Relaxed structures: Cm ScAl3N4(010) [wurtzite (11-20)] on Ibam SiSe2(100)

2 cells of ScAl3N4(010) on 2 of SiSe2(100), with [100] along [01-1]; the film is strained by +2.2% and −2.4% in the plane and +0.2% along its normal. The learned potential PET-MAD placed the film on the substrate, for up to three pairs of terminations. DFT then relaxed up to 6 Å on each side of the interface, with the rest of the substrate held and the rest of the film rigid, and the same atoms of each slab alone.

The interface (72 Al, 96 N, 24 Sc, 48 Se and 24 Si atoms), relaxed in r2SCAN+rVV10:
264
Lattice="5.8508 9.6415 0 -5.8508 9.6415 0 0 0 51.2" pbc="T T F"
Se 0.01 3.614 6.613
Se -2.918 6.03 6.63
Se 2.932 6.03 6.63
Se 0.01 13.256 6.613
Si -1.452 4.814 7.884
Si 1.473 4.811 7.886
Si -1.452 14.456 7.884
Si 1.473 14.452 7.886
Se 0.011 6.028 9.144
Se -2.913 13.224 9.131
Se 2.938 13.224 9.131
Se 0.011 15.669 9.144
Se -0.002 1.191 9.682
Se -2.926 8.455 9.679
Se 2.924 8.455 9.679
Se -0.002 10.833 9.682
Si -4.389 9.642 10.966
Si -1.464 9.641 10.966
Si 1.462 9.642 10.966
Si 4.387 9.641 10.966
Se 0 8.445 12.242
Se -2.925 10.838 12.242
Se 2.925 10.838 12.242
Se 0 18.087 12.242
Se 0 3.625 12.681
Se -2.925 6.017 12.681
Se 2.925 6.017 12.681
Se 0 13.266 12.681
Si -1.463 4.821 13.964
Si 1.463 4.821 13.964
Si -1.463 14.462 13.964
Si 1.463 14.462 13.964
Se 0 6.017 15.246
Se -2.925 13.266 15.246
Se 2.925 13.266 15.246
Se 0 15.659 15.246
Se 0 1.196 15.685
Se -2.925 8.445 15.685
Se 2.925 8.445 15.685
Se 0 10.838 15.685
Si -4.388 9.642 16.968
Si -1.463 9.642 16.968
Si 1.463 9.642 16.968
Si 4.388 9.642 16.968
Se 0 8.445 18.25
Se -2.925 10.838 18.25
Se 2.925 10.838 18.25
Se 0 18.087 18.25
Se 0 3.625 18.689
Se -2.925 6.017 18.689
Se 2.925 6.017 18.689
Se 0 13.266 18.689
Si -1.479 4.799 19.97
Si 1.462 4.83 19.972
Si -1.447 14.488 19.952
Si 1.466 14.453 19.968
Se -2.894 13.306 21.236
Se 0.016 15.654 21.245
Se -0.029 5.994 21.256
Se 2.913 13.249 21.254
Se -2.862 8.4 21.829
Se 5.209 10.014 21.773
Se 0.113 10.797 22.183
Se 2.396 7.737 22.872
Si -4.666 9.302 22.915
Si -1.747 9.903 23.163
Si 4.176 8.995 23.57
Se -3.586 11.183 23.71
Si 1.216 9.494 23.767
Se 0.167 17.515 24.406
Se 2.975 10.502 24.902
Se -0.689 9.018 25.02
Sc -0.862 6.578 26.547
N 3.893 7.147 26.559
Sc -3.786 11.408 26.556
N 0.963 11.892 26.562
N -0.321 4.672 26.858
N 0.877 7.449 26.937
N -3.257 9.496 26.88
N -2.039 12.241 26.914
N 2.42 14.6 26.917
Al 2.322 6.391 27.021
Al 3.772 8.91 26.965
N 5.343 9.826 26.977
Al -0.631 11.127 26.974
Al 0.887 13.642 26.968
Al -4.886 8.763 27.088
Al -1.934 3.952 27.152
N -1.887 7.148 28.223
Sc 2.071 11.32 28.22
Sc -0.854 16.151 28.192
N 1.048 2.355 28.256
Al 0.714 4.167 28.33
Al -2.229 8.97 28.342
N -0.233 14.193 28.344
Al -0.524 1.368 28.406
N 2.45 5.081 28.369
Al -3.47 6.168 28.362
Al 0.949 8.553 28.412
N 2.675 9.375 28.395
N -0.493 9.88 28.395
N 3.908 12.289 28.445
Al -1.965 13.359 28.365
N 0.982 17.108 28.412
Sc -0.827 6.532 29.873
N 4 7.13 29.877
Sc -3.739 11.354 29.877
N 1.066 11.953 29.883
Al -1.91 3.725 30.035
N -0.198 4.568 29.98
Al 2.389 6.17 29.992
N 1.009 7.505 30.006
Al -4.839 8.541 30.017
Al 3.671 8.955 29.978
N -3.126 9.377 29.983
N 5.398 9.879 30.005
Al -0.544 10.99 29.988
N -1.91 12.341 29.993
Al 0.738 13.777 29.965
N 2.469 14.701 29.984
N 1.086 2.308 31.534
N -1.843 7.123 31.533
Sc 2.106 11.357 31.533
Sc -0.817 16.179 31.532
Al -0.509 1.329 31.586
Al 0.753 4.127 31.559
N 2.479 5.055 31.562
Al -3.441 6.149 31.578
Al 1.026 8.548 31.578
Al -2.175 8.944 31.561
N 2.738 9.396 31.568
N -0.449 9.875 31.564
N 3.955 12.313 31.596
Al -1.898 13.37 31.572
N -0.184 14.218 31.56
N 1.029 17.134 31.589
Al -1.881 3.732 33.164
N -0.168 4.578 33.165
Al 2.406 6.134 33.164
Sc -0.791 6.546 33.166
N 3.982 7.125 33.166
N 1.051 7.517 33.164
Al -4.806 8.552 33.164
Al 3.67 8.945 33.165
N -3.094 9.399 33.165
N 5.4 9.858 33.164
Al -0.52 10.955 33.164
Sc -3.716 11.367 33.166
N 1.056 11.945 33.166
N -1.875 12.338 33.164
Al 0.745 13.766 33.165
N 2.475 14.679 33.164
Al -0.52 1.313 34.769
N 1.056 2.304 34.771
Al 0.745 4.125 34.77
N 2.475 5.038 34.769
Al -3.445 6.134 34.769
N -1.869 7.125 34.771
Al 1.044 8.552 34.769
Al -2.18 8.945 34.77
N 2.757 9.399 34.77
N -0.451 9.858 34.769
Sc 2.134 11.367 34.771
N 3.976 12.338 34.769
Al -1.881 13.373 34.769
N -0.168 14.22 34.77
Sc -0.791 16.187 34.771
N 1.051 17.159 34.769
Al -1.881 3.732 36.374
N -0.168 4.578 36.374
Al 2.406 6.134 36.373
Sc -0.791 6.546 36.375
N 3.982 7.125 36.376
N 1.051 7.517 36.373
Al -4.806 8.552 36.374
Al 3.67 8.945 36.375
N -3.094 9.399 36.374
N 5.4 9.858 36.373
Al -0.52 10.955 36.373
Sc -3.716 11.367 36.375
N 1.056 11.945 36.376
N -1.875 12.338 36.373
Al 0.745 13.766 36.375
N 2.475 14.679 36.373
Al -0.52 1.313 37.978
N 1.056 2.304 37.98
Al 0.745 4.125 37.979
N 2.475 5.038 37.978
Al -3.445 6.134 37.978
N -1.869 7.125 37.98
Al 1.044 8.552 37.978
Al -2.18 8.945 37.979
N 2.757 9.399 37.979
N -0.451 9.858 37.978
Sc 2.134 11.367 37.98
N 3.976 12.338 37.978
Al -1.881 13.373 37.978
N -0.168 14.22 37.979
Sc -0.791 16.187 37.98
N 1.051 17.159 37.978
Al -1.881 3.732 39.583
N -0.168 4.578 39.584
Al 2.406 6.134 39.583
Sc -0.791 6.546 39.585
N 3.982 7.125 39.585
N 1.051 7.517 39.583
Al -4.806 8.552 39.583
Al 3.67 8.945 39.584
N -3.094 9.399 39.584
N 5.4 9.858 39.583
Al -0.52 10.955 39.583
Sc -3.716 11.367 39.585
N 1.056 11.945 39.585
N -1.875 12.338 39.583
Al 0.745 13.766 39.584
N 2.475 14.679 39.583
Al -0.531 1.339 41.145
Al -3.456 6.159 41.145
Al 1.027 8.555 41.132
Al -1.898 13.376 41.132
N 1.08 2.295 41.241
Al 0.743 4.115 41.174
N 2.47 5.051 41.168
N -1.846 7.116 41.241
Al -2.183 8.936 41.174
N 2.738 9.407 41.173
N -0.455 9.872 41.168
Sc 2.112 11.376 41.236
N 3.953 12.341 41.153
N -0.188 14.227 41.173
Sc -0.813 16.197 41.236
N 1.028 17.162 41.153
N 1.008 7.474 42.718
N -1.918 12.294 42.718
Al -1.969 3.726 42.779
N -0.222 4.538 42.788
Al 2.401 6.173 42.77
Al -4.894 8.546 42.779
Al 3.635 8.987 42.819
N -3.147 9.359 42.788
N 5.369 9.892 42.765
Al -0.524 10.994 42.77
Al 0.709 13.808 42.819
N 2.444 14.713 42.765
Sc -0.836 6.498 42.926
N 3.982 7.16 42.9
Sc -3.761 11.318 42.926
N 1.056 11.981 42.9
Al 0.998 8.773 44.011
Al -1.927 13.594 44.011
Al -0.611 1.565 44.116
Al -3.536 6.386 44.116
Al 0.918 4.012 44.151
N 2.445 4.986 44.226
Al -2.007 8.833 44.151
N -0.48 9.806 44.226
N 3.798 12.264 44.243
N 0.872 17.084 44.243
N 2.614 9.491 44.302
N -0.311 14.312 44.302
N 0.985 2.269 44.53
N -1.94 7.09 44.53
Sc 2.062 11.399 44.592
Sc -0.864 16.22 44.592

The strained slab of Cm ScAl3N4(010) [wurtzite (11-20)] alone (72 Al, 96 N and 24 Sc atoms), relaxed in r2SCAN+rVV10:
192
Lattice="5.8508 9.6415 0 -5.8508 9.6415 0 0 0 32" pbc="T T F"
Sc -0.879 6.599 6.969
N 3.882 7.095 7.022
Sc -3.805 11.42 6.969
N 0.956 11.915 7.022
N -0.338 4.692 7.297
N -3.264 9.513 7.297
N 0.85 7.44 7.353
Al 3.813 8.839 7.409
N 5.339 9.801 7.358
N -2.076 12.261 7.353
Al 0.888 13.659 7.409
N 2.414 14.622 7.358
Al 2.293 6.385 7.466
Al -0.632 11.206 7.466
Al -1.95 3.965 7.583
Al -4.875 8.785 7.583
Sc 2.072 11.318 8.632
Sc -0.854 16.139 8.632
N 1.031 2.344 8.658
N -1.894 7.165 8.658
Al -0.543 1.356 8.805
Al 0.698 4.166 8.759
N 2.425 5.073 8.816
Al -3.468 6.177 8.805
Al 0.939 8.554 8.807
Al -2.228 8.987 8.759
N 2.681 9.367 8.788
N -0.5 9.894 8.816
Al -1.986 13.375 8.807
N -0.244 14.187 8.788
N 3.908 12.29 8.867
N 0.982 17.111 8.867
Sc -0.823 6.537 10.294
N 3.991 7.129 10.314
Sc -3.749 11.358 10.294
N 1.066 11.95 10.314
N -0.205 4.566 10.41
Al 2.379 6.173 10.423
N 1.007 7.519 10.426
Al 3.659 8.952 10.398
N -3.13 9.387 10.41
N 5.391 9.878 10.418
Al -0.546 10.993 10.423
N -1.919 12.34 10.426
Al 0.734 13.773 10.398
N 2.465 14.699 10.418
Al -1.914 3.723 10.461
Al -4.839 8.544 10.461
Al -0.516 1.328 12.006
N 1.081 2.305 11.957
Al 0.746 4.126 11.986
N 2.471 5.056 11.993
Al -3.442 6.149 12.006
N -1.845 7.126 11.957
Al 1.021 8.551 12.001
Al -2.179 8.947 11.986
N 2.735 9.397 11.991
N -0.454 9.877 11.993
Sc 2.104 11.358 11.96
N 3.952 12.313 12.024
Al -1.904 13.372 12.001
N -0.191 14.218 11.991
Sc -0.821 16.179 11.96
N 1.026 17.134 12.024
Al -1.887 3.733 13.591
N -0.174 4.58 13.592
Al 2.4 6.136 13.591
Sc -0.797 6.548 13.593
N 3.976 7.127 13.593
N 1.045 7.519 13.591
Al -4.812 8.554 13.591
Al 3.665 8.947 13.592
N -3.099 9.401 13.592
N 5.394 9.86 13.591
Al -0.525 10.957 13.591
Sc -3.722 11.368 13.593
N 1.051 11.947 13.593
N -1.88 12.34 13.591
Al 0.739 13.768 13.592
N 2.469 14.681 13.591
Al -0.525 1.315 15.196
N 1.05 2.306 15.198
Al 0.739 4.127 15.197
N 2.469 5.039 15.196
Al -3.451 6.136 15.196
N -1.875 7.127 15.198
Al 1.039 8.554 15.196
Al -2.186 8.947 15.197
N 2.751 9.401 15.197
N -0.456 9.86 15.196
Sc 2.128 11.368 15.198
N 3.97 12.34 15.196
Al -1.887 13.375 15.196
N -0.174 14.222 15.197
Sc -0.797 16.189 15.198
N 1.045 17.16 15.196
Al -1.887 3.733 16.8
N -0.174 4.58 16.801
Al 2.4 6.136 16.8
Sc -0.797 6.548 16.802
N 3.976 7.127 16.802
N 1.045 7.519 16.8
Al -4.812 8.554 16.8
Al 3.665 8.947 16.802
N -3.099 9.401 16.801
N 5.394 9.86 16.8
Al -0.525 10.957 16.8
Sc -3.722 11.368 16.802
N 1.051 11.947 16.802
N -1.88 12.34 16.8
Al 0.739 13.768 16.802
N 2.469 14.681 16.8
Al -0.525 1.315 18.405
N 1.05 2.306 18.407
Al 0.739 4.127 18.406
N 2.469 5.039 18.405
Al -3.451 6.136 18.405
N -1.875 7.127 18.407
Al 1.039 8.554 18.405
Al -2.186 8.947 18.406
N 2.751 9.401 18.406
N -0.456 9.86 18.405
Sc 2.128 11.368 18.407
N 3.97 12.34 18.405
Al -1.887 13.375 18.405
N -0.174 14.222 18.406
Sc -0.797 16.189 18.407
N 1.045 17.16 18.405
Al -1.887 3.733 20.01
N -0.174 4.58 20.01
Al 2.4 6.136 20.01
Sc -0.797 6.548 20.012
N 3.976 7.127 20.012
N 1.045 7.519 20.009
Al -4.812 8.554 20.01
Al 3.665 8.947 20.011
N -3.099 9.401 20.01
N 5.394 9.86 20.009
Al -0.525 10.957 20.01
Sc -3.722 11.368 20.012
N 1.051 11.947 20.012
N -1.88 12.34 20.009
Al 0.739 13.768 20.011
N 2.469 14.681 20.009
Al -0.536 1.341 21.572
Al 0.737 4.117 21.6
N 2.464 5.053 21.595
Al -3.462 6.161 21.572
Al 1.021 8.557 21.558
Al -2.188 8.938 21.6
N 2.732 9.409 21.6
N -0.461 9.874 21.595
N 3.947 12.343 21.579
Al -1.904 13.378 21.558
N -0.194 14.229 21.6
N 1.022 17.164 21.579
N 1.074 2.297 21.668
N -1.851 7.118 21.668
Sc 2.106 11.378 21.662
Sc -0.819 16.198 21.662
N 1.002 7.476 23.145
N -1.924 12.296 23.145
Al -1.975 3.728 23.206
N -0.228 4.54 23.215
Al 2.395 6.175 23.197
Al -4.9 8.548 23.206
Al 3.629 8.989 23.245
N -3.153 9.361 23.215
N 5.363 9.894 23.192
Al -0.53 10.996 23.197
Al 0.704 13.81 23.245
N 2.438 14.715 23.192
N 3.976 7.162 23.326
N 1.051 11.982 23.326
Sc -0.842 6.5 23.353
Sc -3.767 11.32 23.353
Al 0.992 8.775 24.438
Al -1.933 13.596 24.438
Al -0.617 1.567 24.543
Al -3.542 6.388 24.543
Al 0.913 4.014 24.578
Al -2.013 8.835 24.578
N 2.439 4.988 24.653
N 2.609 9.493 24.729
N -0.486 9.808 24.653
N 3.792 12.265 24.669
N -0.317 14.314 24.729
N 0.867 17.086 24.669
N 0.979 2.271 24.957
N -1.946 7.092 24.957
Sc 2.056 11.401 25.019
Sc -0.869 16.222 25.019
